Relaxed crystal structures

Cu2CdGeTe3Se (Cm), relaxed in HSE06+D3:
{"group": "Cm", "cell": {"a": 8.463, "b": 8.511, "c": 7.125, "beta": 125.77}, "sites": [["Cu", "4b", 0, 0.2362, 0], ["Cd", "2a", 0.4856, 0, 0.4758], ["Ge", "2a", 0.0056, 0, 0.4814], ["Te", "2a", 0.6297, 0, 0.2081], ["Te", "4b", 0.1322, 0.2359, 0.7585], ["Se", "2a", 0.1003, 0, 0.2244]]}

Li2CdSiTe3Se (Cm), relaxed in HSE06+D3:
{"group": "Cm", "cell": {"a": 8.383, "b": 8.572, "c": 7.211, "beta": 124.52}, "sites": [["Li", "4b", 0, 0.2296, 0], ["Cd", "2a", 0.4971, 0, 0.4754], ["Si", "2a", 0.0059, 0, 0.4725], ["Te", "2a", 0.6446, 0, 0.2071], ["Te", "4b", 0.1215, 0.2265, 0.7333], ["Se", "2a", 0.1096, 0, 0.242]]}

Li2GaAlTe2Se2 (Pc), relaxed in HSE06+D3:
{"group": "Pn", "cell": {"a": 6.837, "b": 6.885, "c": 8.438, "beta": 89.97}, "sites": [["Li", "2a", 0.52, 0.184, 0.1064], ["Li", "2a", 0.0201, 0.3169, 0.8949], ["Ga", "2a", 0.9928, 0.8345, 0.1335], ["Al", "2a", 0.4894, 0.6647, 0.8654], ["Te", "2a", 0.3721, 0.8253, 0.1242], ["Te", "2a", 0.8689, 0.6732, 0.8767], ["Se", "2a", 0.8798, 0.1662, 0.1361], ["Se", "2a", 0.3796, 0.3364, 0.8653]]}

LiAlTeSe (Pna21), relaxed in HSE06+D3:
{"group": "Pna2_1", "cell": {"a": 6.87, "b": 8.455, "c": 6.829}, "sites": [["Li", "4a", 0.4348, 0.1056, 0.52], ["Al", "4a", 0.085, 0.1349, -0.0083], ["Te", "4a", 0.075, 0.1227, 0.3711], ["Se", "4a", 0.4141, 0.1368, 0.8808]]}

Li2SiTeSe2 (Cmc21), relaxed in HSE06+D3:
{"group": "Cmc2_1", "cell": {"a": 11.927, "b": 7.073, "c": 6.625}, "sites": [["Li", "8b", 0.1783, 0.3598, 0], ["Si", "4a", 0, 0.1756, 0.4572], ["Te", "4a", 0, 0.165, 0.8435], ["Se", "8b", 0.1586, 0.3159, 0.3666]]}

Li2SiTeS2 (Cmc21), relaxed in HSE06+D3:
{"group": "Cmc2_1", "cell": {"a": 11.411, "b": 6.846, "c": 6.474}, "sites": [["Li", "8b", 0.1876, 0.3634, 0], ["Si", "4a", 0, 0.187, 0.4413], ["Te", "4a", 0, 0.1665, 0.8345], ["S", "8b", 0.1564, 0.3216, 0.3579]]}

Li4GaAl3Te4Se4 (P1), relaxed in HSE06+D3:
{"group": "P1", "cell": {"a": 6.877, "b": 8.443, "c": 6.836, "alpha": 89.98, "beta": 89.95, "gamma": 90.09}, "sites": [["Li", "1a", 0.4348, 0.1056, 0.52], ["Li", "1a", 0.5649, 0.8933, 0.0206], ["Li", "1a", 0.9313, 0.3942, 0.5196], ["Li", "1a", 0.0673, 0.6062, 0.0205], ["Ga", "1a", 0.0842, 0.1332, 0.9931], ["Al", "1a", 0.9143, 0.8653, 0.4903], ["Al", "1a", 0.5852, 0.3645, 0.9898], ["Al", "1a", 0.4142, 0.6344, 0.4901], ["Te", "1a", 0.0756, 0.1237, 0.3728], ["Te", "1a", 0.9224, 0.8762, 0.8699], ["Te", "1a", 0.5736, 0.3768, 0.3689], ["Te", "1a", 0.4257, 0.6225, 0.869], ["Se", "1a", 0.4163, 0.135, 0.8801], ["Se", "1a", 0.5853, 0.8633, 0.3803], ["Se", "1a", 0.9141, 0.365, 0.8801], ["Se", "1a", 0.0849, 0.6365, 0.3809]]}

LiAlTe2 (Pna21), relaxed in HSE06+D3:
{"group": "Pna2_1", "cell": {"a": 7.302, "b": 8.755, "c": 7.022}, "sites": [["Li", "4a", 0.4115, 0.1219, 0.5], ["Al", "4a", 0.0765, 0.1259, 0.0013], ["Te", "4a", 0.0685, 0.1225, 0.3715], ["Te", "4a", 0.4125, 0.1302, 0.8808]]}

Li2Al2Te3Se (C2), relaxed in HSE06+D3:
{"group": "C2", "cell": {"a": 12.758, "b": 6.139, "c": 6.04, "beta": 117.04}, "sites": [["Li", "4c", 0.1141, 0.99, 0.3471], ["Al", "4c", 0.1219, 0.5183, 0.8823], ["Se", "2a", 0, 0.736, 0], ["Te", "2b", 0, 0.2749, 0.5], ["Te", "4c", 0.2498, 0.2623, 0.2458]]}
